Relaxed point defects in ScAl3 (Pm-3m)

Each is one defect in a periodic cell, named by the atoms that it adds and removes. Nearby atoms may have rearranged, and its site needn't be the most stable one. Unless it was free, the lattice is the bulk crystal's, which may come from another functional.

One Sc vacancy (Al36Sc11), relaxed in r2SCAN:
47
Lattice="4.0861 8.1722 4.0861 4.0861 4.0861 -8.1722 -8.1722 4.0861 4.0861" pbc="T T T"
Al 2.093 4.086 -6.179
Al 4.087 6.076 -6.182
Al 2.043 2.043 -4.086
Sc 0.001 4.086 -4.087
Al 2.049 6.118 -4.092
Sc 0.014 8.163 -4.094
Sc 4.085 8.172 -4.085
Al 6.182 10.269 -4.087
Al -0.005 6.136 -2.053
Al -2.097 8.166 -2.097
Al -0.005 10.204 -2.054
Al 0 1.995 -1.99
Al -2.043 4.086 -2.043
Al 2.033 4.082 -2.034
Al 4.086 6.129 -2.043
Al 2.042 8.172 -2.042
Al 4.092 10.226 -2.049
Al 2.034 12.263 -2.033
Al -1.99 1.995 0
Sc -4.087 4.086 0.001
Sc 0.004 4.113 0.004
Al -2.053 6.136 -0.005
Al 2.054 6.141 0.005
Sc -4.094 8.163 0.014
Sc 0 8.172 0
Sc 4.094 8.181 -0.014
Al -2.054 10.204 -0.005
Al 2.053 10.208 0.005
Sc -0.004 12.232 -0.004
Al 1.99 14.349 0
Al -4.086 2.043 2.043
Al -2.034 4.082 2.033
Al 2.043 4.086 2.043
Al -4.092 6.118 2.049
Al -2.042 8.172 2.042
Al -2.033 12.263 2.034
Al 0 14.349 1.99
Al -6.179 4.086 2.093
Al 0.005 6.141 2.054
Al 2.097 8.179 2.097
Al 0.005 10.208 2.053
Al -6.182 6.076 4.087
Al -2.043 6.129 4.086
Sc -4.085 8.172 4.085
Sc -0.014 8.181 4.094
Al -2.049 10.226 4.092
Al -4.087 10.269 6.182

One Al vacancy (Al35Sc12), relaxed in r2SCAN:
47
Lattice="4.0861 8.1722 4.0861 4.0861 4.0861 -8.1722 -8.1722 4.0861 4.0861" pbc="T T T"
Al 2.055 4.113 -6.129
Al 2.044 2.046 -4.083
Sc 0.001 4.085 -4.075
Al 2.056 6.131 -4.113
Sc 0 8.172 -4.086
Sc 4.089 8.176 -4.08
Al 2.047 10.212 -4.082
Al 6.129 10.215 -4.086
Al 0.001 6.14 -2.054
Al 4.09 6.13 -2.077
Al -0.004 2.042 -2.009
Al -2.044 4.086 -2.041
Al 2.043 4.086 -2.043
Al -4.091 6.16 -2.044
Al -2.055 8.196 -2.045
Al 2.046 8.173 -2.046
Al 0.024 10.215 -2.042
Al 4.101 10.228 -2.035
Al -2.055 12.231 -2.044
Al 2.043 12.258 -2.043
Al -2.031 2.043 0.029
Sc -4.089 4.091 -0.003
Sc -0.001 4.09 -0.003
Al -2.043 6.129 0
Al 2.042 6.127 -0.003
Sc -4.085 8.168 0.003
Sc 0.003 8.167 0.003
Sc 4.086 8.172 0
Al -2.055 10.215 -0.029
Al 2.047 10.217 0
Sc 0.001 12.262 0.001
Al 2.039 14.304 -0.004
Al -6.132 4.085 2.046
Al -2.031 4.062 2.045
Al 0.005 6.098 2.044
Al -2.042 8.172 2.041
Al 2.042 8.173 2.046
Al 0 10.215 2.043
Al -2.042 12.257 2.04
Al -4.087 6.118 2.054
Al -6.142 6.128 4.113
Sc -4.087 8.173 4.075
Sc -0.001 8.168 4.085
Sc 4.083 8.169 4.08
Al -2.047 10.214 4.086
Al -4.101 10.203 6.121
Al -0.024 10.216 6.129
